Relaxed point defects in In2BeO4 (Pnma)

Each is one defect in a periodic cell, named by the atoms that it adds and removes. Nearby atoms may have rearranged, and its site needn't be the most stable one. Unless it was free, the lattice is the bulk crystal's, which may come from another functional.

One O vacancy (Be16In32O63, charge +2), loosely relaxed in r2SCAN:
111
Lattice="0 -6.2327 -9.625 0 6.2327 -9.625 10.5944 -6.2327 0" pbc="T T T"
In 8.221 -4.696 -16.771
In 5.362 -3.126 -16.841
In 2.437 -1.847 -16.723
O 8.897 -6.469 -15.763
O 0.582 -1.534 -15.839
O 6.307 -4.692 -15.685
O 3.517 -0.278 -15.57
O 0.998 1.575 -15.594
O 3.664 -2.957 -15.455
O 5.851 -1.544 -15.5
Be 4.331 -1.569 -14.754
In 10.59 -6.233 -14.431
In 2.947 -4.724 -14.442
In 10.58 -3.098 -14.376
In 7.668 -1.547 -14.399
Be 6.319 -4.693 -14.1
O 4.763 -4.683 -13.356
O 7.043 -3.354 -13.364
O 9.605 -7.798 -13.305
O 7.029 -6.007 -13.332
O 4.32 -1.532 -13.19
O 1.725 0.25 -13.151
O 10.049 -4.684 -13.067
O 1.724 -3.365 -13.105
O 1.719 2.883 -13.115
Be 1.012 -4.698 -12.36
Be 1.017 1.558 -12.355
In 5.338 -3.087 -12.061
In 2.376 -1.524 -12.126
In 5.303 -6.237 -12.004
In 8.226 -4.69 -11.973
In 5.306 0.025 -12.037
Be 9.581 -7.788 -11.721
Be 9.534 -1.58 -11.718
O 8.88 -9.126 -10.957
O 0.561 -1.552 -11.015
O 8.78 -0.251 -10.99
O 0.52 4.706 -10.962
O 8.866 -6.485 -10.941
O 6.279 -4.662 -10.876
O 8.859 -2.887 -10.934
O 6.297 1.578 -10.889
O 3.582 -2.813 -10.768
O 1.001 1.561 -10.773
O 1.026 -4.726 -10.727
O 5.839 -1.54 -10.677
O 3.576 -0.21 -10.733
O 3.546 3.367 -10.71
O 5.804 -7.784 -10.627
O 3.514 -6.448 -10.644
Be 4.292 -1.513 -9.97
Be 4.241 -7.8 -9.924
In 3.026 -4.542 -9.814
In 0.009 -3.098 -9.694
In 2.943 1.55 -9.686
In 7.665 -7.792 -9.58
In 10.588 -3.128 -9.63
In 7.625 -1.591 -9.564
In -0.001 0.001 -9.638
Be 6.312 -4.678 -9.296
Be 6.327 1.557 -9.307
O 4.717 -4.672 -8.582
O 4.769 1.568 -8.579
O 7.06 -9.596 -8.534
O 9.629 -7.83 -8.49
O 7.003 -6.007 -8.535
O 7.014 -3.364 -8.526
O 9.631 -1.518 -8.495
O 7.049 0.235 -8.539
O 4.295 -1.557 -8.381
O 10.139 -10.949 -8.26
O 4.216 -7.809 -8.332
O 10.042 -4.685 -8.264
O 1.763 -3.419 -8.33
O 1.72 0.218 -8.315
O 1.719 2.841 -8.308
Be 0.998 1.52 -7.545
Be 0.83 -4.283 -7.42
In 2.398 -1.519 -7.254
In 5.277 -6.234 -7.231
In 8.224 -4.687 -7.164
In 5.298 -3.111 -7.212
In 5.305 -0.002 -7.222
Be 9.598 -7.811 -6.903
Be 9.595 -1.55 -6.904
O 0.564 -1.598 -6.186
O 8.904 -9.145 -6.143
O 8.89 -6.49 -6.144
O 6.28 -4.68 -6.085
O 8.897 -2.874 -6.145
O 1.013 1.562 -5.956
O 3.566 -2.875 -5.906
O 5.843 -1.555 -5.857
O 3.586 -0.235 -5.895
Be 4.291 -1.551 -5.127
In 2.939 -4.667 -4.863
In 10.586 -3.128 -4.804
In 7.661 -1.554 -4.768
In 0.006 -0.007 -4.826
Be 6.293 -4.664 -4.502
O 4.745 -4.662 -3.779
O 9.586 -7.78 -3.666
O 7.014 -5.984 -3.749
O 7.004 -3.338 -3.737
O 4.288 -1.539 -3.535
O 1.716 0.22 -3.483
O 10.056 -4.692 -3.43
In 8.196 -4.651 -2.407
In 5.282 -3.106 -2.402
In 2.35 -1.567 -2.449
In 10.41 -6.198 -0.113

One O vacancy (Be16In32O63, charge +1, atomic moments summing to 0.6 μB), loosely relaxed in r2SCAN:
111
Lattice="0 -6.2327 -9.625 0 6.2327 -9.625 10.5944 -6.2327 0" pbc="T T T"
In 2.369 -1.666 -16.882
In 8.211 -4.689 -16.776
In 5.309 -3.124 -16.845
O 8.875 -6.472 -15.758
O 0.554 -1.55 -15.808
O 6.29 -4.677 -15.689
O 3.533 -0.235 -15.574
O 0.985 1.585 -15.585
O 3.578 -2.895 -15.526
O 5.831 -1.551 -15.49
Be 4.282 -1.56 -14.777
In 2.936 -4.684 -14.479
In 10.587 -6.233 -14.439
In 10.572 -3.096 -14.37
In 7.656 -1.552 -14.395
Be 6.313 -4.681 -14.106
O 4.753 -4.669 -13.381
O 7.032 -3.351 -13.357
O 9.597 -7.792 -13.297
O 7.023 -5.998 -13.341
O 4.299 -1.543 -13.199
O 10.047 -4.686 -13.066
O 1.727 -3.365 -13.112
O 1.725 0.24 -13.148
O 1.725 2.872 -13.119
Be 1.019 -4.699 -12.365
Be 1.018 1.548 -12.358
In 5.318 -3.092 -12.053
In 2.368 -1.542 -12.113
In 5.298 -6.228 -12.025
In 8.224 -4.677 -11.972
In 5.295 0.014 -12.041
Be 9.572 -7.785 -11.717
Be 9.571 -1.552 -11.693
O 8.861 -9.116 -10.957
O 0.55 -1.564 -11.009
O 0.552 4.652 -10.992
O 8.867 -6.476 -10.938
O 6.282 -4.662 -10.883
O 8.864 -2.875 -10.942
O 8.902 -0.219 -10.904
O 6.301 1.561 -10.885
O 1 1.54 -10.778
O 5.831 -7.781 -10.659
O 3.551 -6.453 -10.687
O 1.027 -4.703 -10.748
O 3.581 -2.842 -10.746
O 5.847 -1.542 -10.677
O 3.573 -0.226 -10.729
O 3.573 3.358 -10.718
Be 4.294 -1.532 -9.964
Be 4.273 -7.795 -9.949
In 2.99 -4.591 -9.763
In 10.578 -9.361 -9.696
In 2.938 1.552 -9.686
In 7.659 -7.792 -9.573
In 10.589 -3.138 -9.632
In 7.661 -1.561 -9.571
In 0.003 -0.018 -9.631
In 0.042 6.184 -9.6
Be 6.313 -4.669 -9.301
Be 6.317 1.557 -9.302
O 4.727 -4.668 -8.582
O 4.757 1.559 -8.585
O 7.036 -9.59 -8.53
O 9.616 -7.832 -8.485
O 7.012 -5.996 -8.539
O 7.016 -3.354 -8.533
O 9.598 -1.573 -8.471
O 7.032 0.238 -8.533
O 4.282 -7.796 -8.364
O 4.297 -1.558 -8.376
O 10.044 -4.698 -8.267
O 1.738 -3.397 -8.32
O 1.721 0.211 -8.312
O 1.723 2.829 -8.32
O 10.102 -10.922 -8.246
Be 1.003 1.524 -7.548
Be 0.824 -4.308 -7.425
In 2.386 -1.531 -7.254
In 5.288 -6.228 -7.228
In 8.227 -4.68 -7.166
In 5.301 -3.115 -7.214
In 5.301 0.003 -7.222
Be 9.589 -7.812 -6.897
Be 9.578 -1.566 -6.887
O 0.554 -1.593 -6.175
O 8.887 -9.137 -6.127
O 8.878 -6.489 -6.141
O 6.293 -4.679 -6.074
O 8.878 -2.886 -6.125
O 0.998 1.551 -5.961
O 3.569 -2.873 -5.909
O 5.842 -1.555 -5.858
O 3.582 -0.23 -5.9
Be 4.289 -1.55 -5.135
In 2.937 -4.667 -4.87
In 7.659 -1.562 -4.758
In 0.002 -0.004 -4.821
In -0.001 3.109 -4.805
Be 6.311 -4.672 -4.489
O 4.753 -4.666 -3.778
O 9.579 -7.768 -3.651
O 7.023 -5.996 -3.726
O 7.024 -3.354 -3.722
O 4.3 -1.551 -3.549
O 1.726 0.222 -3.497
O 10.06 -4.685 -3.438
In 2.369 -1.568 -2.46
In 8.231 -4.689 -2.362
In 5.305 -3.11 -2.405

One Be vacancy (Be15In32O64, charge -2), loosely relaxed in r2SCAN:
111
Lattice="0 -6.2327 -9.625 0 6.2327 -9.625 10.5944 -6.2327 0" pbc="T T T"
In 0.02 0.009 -19.196
In 2.364 -1.556 -16.918
In 8.238 -4.676 -16.798
In 5.299 -3.116 -16.832
O 8.865 -6.477 -15.754
O 0.544 -1.578 -15.796
O 6.308 -4.675 -15.687
O 3.571 -2.882 -15.53
O 5.847 -1.557 -15.466
O 3.58 -0.245 -15.533
O 0.998 1.56 -15.47
Be 4.279 -1.552 -14.765
In 2.929 -4.676 -14.49
In 0.031 0.022 -14.452
In 0.001 -3.111 -14.422
In 7.669 -1.56 -14.373
Be 6.321 -4.675 -14.107
O 4.761 -4.676 -13.411
O 9.601 -7.771 -13.293
O 7.027 -5.994 -13.342
O 7.027 -3.356 -13.341
O 4.298 -1.56 -13.185
O 1.731 -3.356 -13.124
O 1.742 0.22 -13.069
O 1.743 2.895 -13.068
O 10.052 -4.675 -13.032
Be 1.021 -4.675 -12.344
Be 1.022 1.558 -12.341
In 5.302 -6.228 -12.034
In 8.244 -4.675 -11.961
In 5.301 -3.123 -12.033
In 2.362 -1.575 -12.045
In 5.288 0 -12.037
Be 9.583 -7.783 -11.701
Be 9.582 -1.566 -11.701
O 8.853 -9.077 -10.967
O 0.524 -1.555 -10.996
O 8.853 -0.272 -10.967
O 0.524 4.67 -10.998
O 8.87 -6.459 -10.925
O 6.31 -4.675 -10.878
O 8.869 -2.891 -10.926
O 6.277 1.557 -10.871
O 1.001 -4.675 -10.787
O 1.005 1.558 -10.752
O 5.863 -7.795 -10.688
O 3.616 -6.455 -10.743
O 3.616 -2.896 -10.742
O 5.863 -1.556 -10.688
O 3.584 -0.241 -10.697
O 3.583 3.356 -10.698
Be 4.302 -7.773 -9.952
Be 4.301 -1.578 -9.951
In 2.931 1.558 -9.667
In 7.67 -7.811 -9.573
In 2.869 -4.677 -9.587
In 0.02 -3.129 -9.569
In 7.669 -1.54 -9.574
In 0.011 -0.014 -9.617
In 0.011 3.129 -9.618
Be 6.309 -4.675 -9.294
Be 6.294 1.557 -9.282
O 9.643 -10.909 -8.64
O 1.835 -6.267 -8.571
O 4.756 -4.676 -8.572
O 1.836 -3.087 -8.569
O 4.73 1.557 -8.558
O 6.975 -9.573 -8.53
O 9.577 -7.766 -8.458
O 7.025 -5.998 -8.531
O 7.025 -3.354 -8.532
O 9.577 -1.585 -8.459
O 6.975 0.221 -8.531
O 4.356 -7.798 -8.371
O 4.357 -1.553 -8.37
O 10.047 -4.676 -8.261
O 1.725 0.252 -8.297
O 1.725 2.862 -8.298
Be 1.014 1.558 -7.543
In 2.364 -1.564 -7.292
In 5.3 -6.235 -7.216
In 8.231 -4.676 -7.168
In 5.3 -3.116 -7.217
In 5.299 -0.002 -7.206
Be 9.581 -7.787 -6.881
Be 9.581 -1.564 -6.882
O 0.544 -1.539 -6.17
O 8.863 -9.105 -6.129
O 8.864 -6.46 -6.111
O 6.301 -4.675 -6.062
O 8.864 -2.891 -6.111
O 0.992 1.559 -5.955
O 3.581 -2.873 -5.908
O 3.571 -0.237 -5.905
O 5.848 -1.561 -5.841
Be 4.28 -1.566 -5.14
In 2.893 -4.675 -4.887
In 0.029 -3.136 -4.824
In -0.001 -0.005 -4.797
In 7.671 -1.558 -4.748
Be 6.316 -4.675 -4.475
O 4.741 -4.676 -3.778
O 9.6 -7.81 -3.668
O 7.022 -5.994 -3.711
O 7.022 -3.356 -3.711
O 4.298 -1.559 -3.56
O 1.729 0.238 -3.5
O 10.044 -4.675 -3.447
In 5.287 -3.119 -2.412
In 2.362 -1.542 -2.421
In 8.245 -4.674 -2.294

One Be vacancy (Be15In32O64, charge -1, atomic moments summing to 0.8 μB), loosely relaxed in r2SCAN:
111
Lattice="0 -6.2327 -9.625 0 6.2327 -9.625 10.5944 -6.2327 0" pbc="T T T"
In 10.592 -6.212 -19.207
In 2.374 -1.589 -16.893
In 8.242 -4.675 -16.803
In 5.307 -3.116 -16.832
O 8.866 -6.478 -15.757
O 0.548 -1.576 -15.802
O 6.308 -4.674 -15.685
O 3.58 -2.888 -15.519
O 5.848 -1.557 -15.465
O 3.576 -0.253 -15.533
O 1.008 1.566 -15.507
Be 4.287 -1.557 -14.759
In 2.929 -4.675 -14.478
In 0.023 0.025 -14.468
In 10.593 -9.348 -14.422
In 7.674 -1.558 -14.377
Be 6.319 -4.675 -14.104
O 4.759 -4.675 -13.391
O 9.609 -7.769 -13.295
O 7.026 -5.994 -13.34
O 7.024 -3.354 -13.338
O 4.296 -1.564 -13.176
O 10.051 -4.675 -13.052
O 1.731 -3.353 -13.119
O 1.733 0.227 -13.091
O 1.734 2.89 -13.089
Be 1.019 -4.675 -12.346
Be 1.016 1.558 -12.349
In 2.355 -1.562 -12.063
In 5.307 -6.235 -12.029
In 8.245 -4.674 -11.967
In 5.303 -3.117 -12.026
In 5.288 0.001 -12.035
Be 9.582 -7.783 -11.704
Be 9.582 -1.565 -11.703
O 8.853 -9.079 -10.969
O 0.53 -1.563 -10.984
O 8.854 -0.269 -10.966
O 0.531 4.679 -10.985
O 8.87 -6.459 -10.929
O 6.298 -4.676 -10.877
O 8.87 -2.89 -10.93
O 6.279 1.557 -10.874
O 1.016 -4.676 -10.779
O 1.002 1.558 -10.76
O 5.853 -7.795 -10.679
O 3.6 -6.47 -10.724
O 3.591 -2.885 -10.715
O 5.848 -1.558 -10.677
O 3.576 -0.239 -10.704
O 3.577 3.353 -10.706
Be 4.297 -7.792 -9.948
Be 4.293 -1.561 -9.945
In 2.932 1.558 -9.67
In 10.587 -9.374 -9.586
In 7.668 -7.808 -9.57
In 2.905 -4.688 -9.645
In 7.668 -1.545 -9.572
In 0.005 -0.007 -9.618
In 0.005 3.122 -9.619
Be 6.308 -4.675 -9.292
Be 6.297 1.558 -9.285
O 9.699 -10.908 -8.592
O 4.751 -4.677 -8.574
O 4.734 1.557 -8.56
O 6.98 -9.573 -8.531
O 9.587 -7.773 -8.466
O 1.846 -6.245 -8.549
O 7.021 -5.999 -8.532
O 7.021 -3.353 -8.531
O 1.847 -3.127 -8.531
O 9.587 -1.579 -8.466
O 6.98 0.221 -8.533
O 4.334 -7.804 -8.366
O 4.329 -1.548 -8.362
O 10.047 -4.676 -8.259
O 1.726 0.25 -8.301
O 1.726 2.863 -8.302
Be 1.01 1.557 -7.543
In 2.373 -1.525 -7.257
In 5.3 -6.24 -7.216
In 8.23 -4.676 -7.165
In 5.3 -3.113 -7.215
In 5.308 -0.001 -7.207
Be 9.58 -7.786 -6.886
Be 9.582 -1.565 -6.887
O 0.546 -1.539 -6.176
O 8.863 -9.105 -6.131
O 8.868 -6.46 -6.116
O 6.294 -4.676 -6.066
O 8.869 -2.889 -6.116
O 0.997 1.558 -5.954
O 3.579 -2.863 -5.907
O 3.583 -0.227 -5.893
O 5.85 -1.56 -5.842
Be 4.29 -1.559 -5.133
In 2.901 -4.673 -4.894
In 10.59 -6.233 -4.797
In 0.019 -3.136 -4.836
In 7.674 -1.559 -4.752
Be 6.312 -4.676 -4.479
O 4.739 -4.676 -3.779
O 9.606 -7.809 -3.668
O 7.02 -5.995 -3.712
O 7.02 -3.357 -3.714
O 4.299 -1.555 -3.551
O 1.729 0.236 -3.496
O 10.047 -4.674 -3.441
In 5.288 -3.12 -2.411
In 2.357 -1.554 -2.438
In 8.239 -4.675 -2.308

One In vacancy (Be16In31O64, charge -3), loosely relaxed in r2SCAN:
111
Lattice="0 -6.2327 -9.625 0 6.2327 -9.625 10.5944 -6.2327 0" pbc="T T T"
In 2.346 -1.506 -16.923
In 8.274 -4.703 -16.821
In 5.315 -3.111 -16.843
O 0.533 -1.564 -15.793
O 8.837 -6.496 -15.704
O 6.311 -4.674 -15.69
O 0.99 1.551 -15.551
O 3.588 -2.873 -15.548
O 5.86 -1.555 -15.492
O 3.61 -0.247 -15.481
Be 4.299 -1.56 -14.76
In 2.941 -4.662 -14.524
In 10.591 -6.242 -14.431
In 7.676 -1.548 -14.382
Be 6.326 -4.668 -14.104
O 4.757 -4.672 -13.402
O 9.601 -7.8 -13.267
O 7.026 -5.995 -13.335
O 7.022 -3.351 -13.339
O 1.752 -3.32 -13.197
O 4.316 -1.575 -13.175
O 10.051 -4.683 -13.074
O 1.721 0.208 -13.102
O 1.75 2.856 -13.139
Be 1.056 -4.662 -12.362
Be 1.02 1.561 -12.348
In 5.295 -6.238 -12.043
In 5.306 -3.122 -12.005
In 2.352 -1.592 -12.047
In 5.321 -0.018 -12.029
In 8.253 -4.654 -11.941
Be 9.595 -7.819 -11.681
Be 9.613 -1.479 -11.692
O 8.67 -0.326 -11.112
O 0.53 4.663 -11.099
O 8.848 -9.134 -10.954
O 0.531 -1.588 -10.959
O 8.866 -6.483 -10.943
O 6.297 -4.692 -10.885
O 1.126 -4.558 -10.854
O 8.887 -2.908 -10.939
O 6.263 1.561 -10.877
O 1.003 1.572 -10.766
O 5.867 -7.801 -10.688
O 3.605 -6.494 -10.731
O 3.594 -2.878 -10.708
O 3.58 -0.233 -10.717
O 3.584 3.348 -10.714
O 5.85 -1.559 -10.649
Be 4.303 -7.796 -9.964
Be 4.3 -1.564 -9.957
In 2.846 -4.744 -9.663
In 2.916 1.565 -9.687
In 10.555 -9.546 -9.647
In 7.681 -7.8 -9.57
In 7.751 -1.492 -9.594
In 0.002 -0.001 -9.629
In 0.041 3.311 -9.611
Be 6.297 -4.671 -9.299
Be 6.295 1.561 -9.294
O 4.748 -4.676 -8.608
O 4.731 1.566 -8.569
O 7.014 -9.583 -8.543
O 9.594 -7.808 -8.491
O 7.018 -6.002 -8.54
O 7.004 -3.357 -8.547
O 6.992 0.259 -8.526
O 4.334 -7.797 -8.38
O 9.472 -1.676 -8.403
O 4.3 -1.543 -8.372
O 10.066 -4.648 -8.298
O 1.709 -3.33 -8.313
O 1.732 0.246 -8.314
O 1.749 2.899 -8.303
O 10.067 -10.897 -8.158
O 1.93 -5.908 -8.145
Be 0.988 -4.749 -7.565
Be 1.002 1.583 -7.577
In 5.292 -3.113 -7.251
In 2.345 -1.582 -7.314
In 5.277 -6.218 -7.228
In 8.245 -4.644 -7.21
In 5.302 0.002 -7.214
Be 9.577 -7.796 -6.908
Be 9.542 -1.572 -6.894
O 8.876 -6.444 -6.154
O 0.547 -1.553 -6.182
O 8.848 -9.091 -6.117
O 6.281 -4.66 -6.082
O 8.846 -2.915 -6.061
O 0.997 1.565 -5.991
O 3.576 -2.884 -5.917
O 5.84 -1.563 -5.855
O 3.572 -0.24 -5.922
Be 4.272 -1.567 -5.153
In 2.921 -4.687 -4.874
In 0.002 -3.118 -4.815
In 0.008 0.007 -4.827
In 0.002 3.115 -4.816
In 7.657 -1.573 -4.733
Be 6.298 -4.675 -4.497
O 6.988 -5.988 -3.775
O 4.738 -4.68 -3.765
O 9.608 -7.785 -3.705
O 7.01 -3.362 -3.709
O 4.287 -1.561 -3.567
O 1.761 0.26 -3.553
O 10.065 -4.671 -3.464
In 5.283 -3.123 -2.414
In 2.323 -1.532 -2.436
In 8.251 -4.728 -2.334

One In vacancy (Be16In31O64, charge -2, atomic moments summing to 0.8 μB), loosely relaxed in r2SCAN:
111
Lattice="0 -6.2327 -9.625 0 6.2327 -9.625 10.5944 -6.2327 0" pbc="T T T"
In 2.349 -1.536 -16.905
In 8.257 -4.71 -16.81
In 5.311 -3.113 -16.847
O 0.533 -1.56 -15.794
O 8.845 -6.49 -15.711
O 6.304 -4.675 -15.691
O 1.001 1.554 -15.551
O 3.586 -2.874 -15.544
O 5.855 -1.555 -15.492
O 3.594 -0.242 -15.501
Be 4.294 -1.558 -14.764
In 2.941 -4.665 -14.517
In 10.593 -6.241 -14.426
In 7.674 -1.555 -14.393
Be 6.322 -4.67 -14.105
O 4.756 -4.671 -13.397
O 9.601 -7.798 -13.271
O 7.026 -5.995 -13.338
O 7.025 -3.351 -13.345
O 1.748 -3.323 -13.191
O 4.314 -1.566 -13.179
O 10.051 -4.678 -13.074
O 1.724 0.226 -13.101
O 1.738 2.875 -13.127
Be 1.053 -4.665 -12.363
Be 1.015 1.569 -12.343
In 2.358 -1.584 -12.059
In 5.301 -6.236 -12.038
In 8.249 -4.661 -11.951
In 5.31 -3.117 -12.013
In 5.314 -0.009 -12.027
Be 9.596 -7.81 -11.686
Be 9.601 -1.506 -11.706
O 8.717 -0.313 -11.089
O 0.517 4.658 -11.097
O 8.858 -9.132 -10.954
O 0.538 -1.579 -10.967
O 8.868 -6.48 -10.941
O 6.298 -4.686 -10.885
O 8.885 -2.896 -10.949
O 6.282 1.56 -10.88
O 1.121 -4.575 -10.847
O 0.993 1.588 -10.761
O 5.861 -7.801 -10.68
O 3.598 -6.491 -10.73
O 3.598 -2.872 -10.714
O 5.861 -1.553 -10.654
O 3.58 -0.23 -10.717
O 3.577 3.351 -10.718
Be 4.296 -7.795 -9.96
Be 4.303 -1.559 -9.956
In 10.575 -9.524 -9.668
In 2.863 -4.724 -9.69
In 2.916 1.567 -9.688
In 7.682 -7.802 -9.569
In 7.737 -1.509 -9.571
In 0.001 -0.002 -9.629
In 0.024 3.289 -9.592
Be 6.294 -4.675 -9.3
Be 6.301 1.56 -9.296
O 4.736 -4.682 -8.603
O 4.736 1.566 -8.577
O 7.021 -9.587 -8.538
O 9.606 -7.824 -8.496
O 7.017 -6.004 -8.541
O 6.999 -3.362 -8.543
O 6.999 0.255 -8.527
O 4.316 -7.795 -8.376
O 9.477 -1.661 -8.41
O 4.299 -1.548 -8.372
O 10.059 -4.656 -8.291
O 1.712 -3.34 -8.307
O 1.73 0.246 -8.316
O 1.74 2.896 -8.304
O 10.085 -10.903 -8.162
O 1.874 -5.923 -8.171
Be 1.001 1.576 -7.571
Be 1 -4.724 -7.547
In 2.349 -1.573 -7.305
In 5.285 -6.224 -7.23
In 8.24 -4.652 -7.199
In 5.287 -3.119 -7.243
In 5.297 0.002 -7.218
Be 9.584 -7.805 -6.914
Be 9.545 -1.571 -6.893
O 8.874 -6.461 -6.157
O 0.547 -1.557 -6.182
O 8.862 -9.112 -6.131
O 6.284 -4.668 -6.077
O 8.849 -2.913 -6.066
O 0.996 1.563 -5.986
O 3.573 -2.883 -5.911
O 5.84 -1.563 -5.859
O 3.571 -0.239 -5.919
Be 4.276 -1.564 -5.15
In 2.927 -4.68 -4.863
In 0.001 -3.116 -4.815
In 0.004 0.005 -4.831
In 0.001 3.115 -4.816
In 7.656 -1.57 -4.74
Be 6.304 -4.677 -4.493
O 7.003 -5.994 -3.757
O 4.743 -4.679 -3.764
O 9.598 -7.788 -3.703
O 7.013 -3.361 -3.712
O 4.293 -1.56 -3.564
O 10.065 -4.675 -3.462
O 1.753 0.254 -3.546
In 8.249 -4.704 -2.35
In 5.287 -3.123 -2.409
In 2.338 -1.527 -2.445

One interstitial O atom (Be16In32O65, charge -2), loosely relaxed in r2SCAN:
113
Lattice="0 -6.2327 -9.625 0 6.2327 -9.625 10.5944 -6.2327 0" pbc="T T T"
In 8.142 -4.677 -16.767
In 5.041 -3.21 -16.831
In 2.324 -1.522 -16.831
O 0.492 -1.523 -15.777
O 8.832 -6.455 -15.713
O 6.211 -4.676 -15.675
O 0.946 1.556 -15.552
O 5.797 -1.596 -15.491
O 3.6 -0.114 -15.515
O 3.403 -2.605 -15.3
Be 4.259 -1.443 -14.703
In 2.953 -4.678 -14.518
In 10.547 -6.228 -14.395
In 10.542 -3.125 -14.398
In 7.615 -1.568 -14.393
Be 6.28 -4.676 -14.093
O 4.729 -4.676 -13.357
O 9.574 -7.809 -13.275
O 7.002 -5.992 -13.321
O 7 -3.359 -13.323
O 1.702 -3.356 -13.079
O 4.33 -1.49 -13.113
O 1.696 0.232 -13.106
O 1.695 2.881 -13.107
O 10.022 -4.676 -13.022
Be 1.008 -4.675 -12.343
Be 1 1.556 -12.323
In 2.347 -1.561 -12.07
In 5.277 -6.251 -12.015
In 5.28 -3.104 -12.014
In 5.32 0.014 -11.958
In 8.208 -4.674 -11.904
Be 9.557 -7.796 -11.683
Be 9.556 -1.558 -11.682
O 0.525 -1.547 -10.955
O 0.526 4.66 -10.957
O 8.865 -9.125 -10.923
O 8.826 -6.508 -10.939
O 6.259 -4.678 -10.861
O 8.826 -2.845 -10.938
O 8.865 -0.229 -10.923
O 6.429 1.556 -10.919
O 0.972 -4.678 -10.751
O 1.018 1.557 -10.754
O 3.549 -6.46 -10.695
O 3.551 -2.892 -10.698
O 3.545 -0.258 -10.713
O 3.547 3.37 -10.715
O 5.819 -7.785 -10.622
O 5.82 -1.566 -10.622
Be 4.243 -7.794 -9.929
Be 4.244 -1.559 -9.928
In 2.948 1.558 -9.665
In 10.57 -9.349 -9.601
In 10.573 -6.213 -9.566
In 2.906 -4.675 -9.647
In 10.57 -3.14 -9.565
In 10.57 -0.006 -9.6
In 7.639 -7.804 -9.519
In 7.639 -1.553 -9.519
Be 6.273 -4.676 -9.274
Be 6.393 1.556 -9.323
O 4.89 1.553 -8.892
O 4.718 -4.677 -8.562
O 9.644 -4.679 -8.588
O 7.007 -9.573 -8.485
O 6.958 -6.012 -8.52
O 6.956 -3.344 -8.519
O 7.01 0.219 -8.486
O 9.57 -7.816 -8.446
O 9.569 -1.537 -8.445
O 4.229 -7.79 -8.345
O 1.689 -5.988 -8.281
O 1.689 -3.366 -8.28
O 4.23 -1.562 -8.345
O 1.692 0.186 -8.311
O 1.69 2.926 -8.315
O 10.005 -10.91 -8.238
Be 0.964 -4.677 -7.514
Be 1.797 1.554 -7.34
In 5.29 -6.253 -7.207
In 8.205 -4.677 -7.159
In 5.29 -3.099 -7.207
In 2.327 -1.602 -7.201
In 5.041 0.09 -7.204
O 3.391 1.558 -6.997
Be 9.543 -7.814 -6.868
Be 9.544 -1.54 -6.866
O 0.493 -1.597 -6.152
O 8.83 -9.131 -6.092
O 8.847 -6.479 -6.118
O 8.845 -2.873 -6.118
O 6.293 -4.676 -6.049
O 0.955 1.558 -5.954
O 3.602 -3.008 -5.887
O 5.797 -1.524 -5.866
O 3.406 -0.514 -5.677
Be 4.263 -1.678 -5.078
In 2.914 -4.678 -4.812
In 7.613 -1.553 -4.767
In 0.013 -0.002 -4.825
In 0.01 3.115 -4.825
Be 6.292 -4.677 -4.464
O 7.015 -6.005 -3.722
O 4.751 -4.677 -3.701
O 7.016 -3.349 -3.722
O 9.573 -7.776 -3.649
O 10.051 -4.676 -3.462
O 4.332 -1.632 -3.489
O 1.704 0.233 -3.455
In 8.266 -4.676 -2.381
In 2.351 -1.558 -2.445
In 5.323 -3.135 -2.335
